Relaxed structures: GaSb/In0.9375Al0.0625As0.6875Sb0.3125 on InAs(001)

Each layer is strained to the substrate's lattice, and an alloy is one quasirandom cell.

Bulk In0.9375Al0.0625As0.6875Sb0.3125, strained in its (001) plane (1 Al, 11 As, 15 In and 5 Sb atoms), relaxed in r2SCAN+rVV10:
32
Lattice="8.6069 0 0 0 8.6069 0 0 0 12.6389" pbc="T T T"
In 0.003 4.317 0.581
In 4.307 4.2 0.703
In 0.076 8.597 0.685
In 4.21 0.091 0.81
Sb 2.115 4.307 2.364
Sb 6.498 4.313 2.37
As 2.113 8.59 2.395
Sb 6.477 8.595 2.404
In 2.069 2.072 3.985
In 6.545 2.165 4.087
In 2.167 6.516 4.061
In 6.429 6.437 4.158
As 0.032 2.141 5.621
As 0.019 6.47 5.613
Sb 4.28 2.232 5.685
As 4.276 6.367 5.707
In 0.003 0.011 7.137
In 0.018 4.299 7.122
Al 4.291 4.398 7.221
In 4.303 8.522 7.23
As 2.226 4.306 8.603
As 6.387 4.307 8.6
As 2.122 0.01 8.687
As 6.488 0.01 8.683
In 2.076 6.44 10.136
In 2.166 2.176 10.194
In 6.442 2.162 10.21
In 6.535 6.453 10.153
As 0.013 2.14 11.735
As 0.015 6.472 11.735
As 4.291 2.119 11.762
Sb 4.293 6.478 11.782

A superlattice of the two layers (1 Al, 15 As, 24 Ga, 23 In and 33 Sb atoms), relaxed in r2SCAN:
96
Lattice="8.6069 0 0 0 8.6069 0 0 0 37.3517" pbc="T T T"
Ga 0.027 4.326 0.784
Ga 4.274 4.414 0.82
Ga 0.004 8.595 0.818
Ga 4.3 8.528 0.863
Sb 6.461 4.329 2.302
Sb 2.143 4.333 2.357
Sb 2.142 8.587 2.363
Sb 6.465 8.586 2.352
Ga 6.451 2.166 3.83
Ga 2.154 2.156 3.851
Ga 6.476 6.445 3.875
Ga 2.131 6.46 3.903
Sb 4.307 2.155 5.374
Sb 8.601 2.157 5.37
Sb 4.31 6.453 5.388
Sb 8.601 6.454 5.424
Ga 4.306 0.002 6.907
Ga 8.603 0.013 6.917
Ga 4.304 4.301 6.908
Ga 8.605 4.293 6.918
Sb 2.153 0.004 8.438
Sb 6.452 0.004 8.44
Sb 2.153 4.298 8.431
Sb 6.453 4.298 8.433
Ga 2.153 2.157 9.964
Ga 6.453 2.155 9.961
Ga 2.152 6.448 9.958
Ga 6.453 6.45 9.955
Sb 4.306 2.161 11.481
Sb 8.603 2.158 11.483
Sb 4.306 6.444 11.483
Sb 8.603 6.445 11.48
Ga 4.304 0.004 12.982
Ga 4.313 4.299 13.025
Ga 8.596 4.302 13.024
Ga -0.001 8.604 12.989
Sb 2.155 0.002 14.5
Sb 6.451 0.002 14.506
Sb 2.151 4.295 14.529
Sb 6.454 4.296 14.577
Ga 2.144 2.138 16.047
Ga 2.166 6.463 16.022
Ga 6.46 2.113 16.085
Ga 6.441 6.488 16.064
Sb 0.019 6.503 17.527
Sb 0.017 2.1 17.596
Sb 4.284 2.107 17.574
Sb 4.284 6.484 17.57
In 0.001 4.337 19.218
In 4.31 4.294 19.256
In 0.091 8.565 19.395
In 4.199 8.598 19.385
Sb 2.139 4.322 20.952
Sb 6.475 4.334 20.961
As 2.151 8.554 21.032
Sb 6.443 8.561 21.016
In 2.1 2.075 22.562
In 6.526 2.164 22.655
In 2.172 6.492 22.692
In 6.426 6.424 22.783
As 0.033 2.139 24.167
As 0.019 6.464 24.218
Sb 4.286 2.238 24.276
As 4.278 6.358 24.32
In 0.004 0.021 25.711
In 0.016 4.282 25.696
Al 4.293 4.392 25.815
In 4.304 8.528 25.809
As 2.225 4.298 27.171
As 6.388 4.299 27.169
As 2.123 0.012 27.258
As 6.488 0.011 27.254
In 2.088 6.434 28.694
In 6.528 6.447 28.71
In 2.168 2.177 28.757
In 6.437 2.162 28.773
As 4.289 2.124 30.321
As 0.01 2.155 30.276
As 0.016 6.461 30.268
Sb 4.296 6.472 30.352
In 0.003 4.322 31.767
In 0.069 8.597 31.82
In 4.308 4.191 31.912
In 4.206 0.1 32.001
As 2.08 8.602 33.536
Sb 6.499 0.003 33.551
Sb 2.105 4.307 33.559
Sb 6.508 4.313 33.568
In 2.023 2.055 35.154
In 2.138 6.549 35.206
In 6.597 2.152 35.264
In 6.457 6.468 35.311
Sb 4.28 2.143 36.784
As 0.022 6.48 36.811
As 4.273 6.492 36.797
As 0.039 2.137 36.872
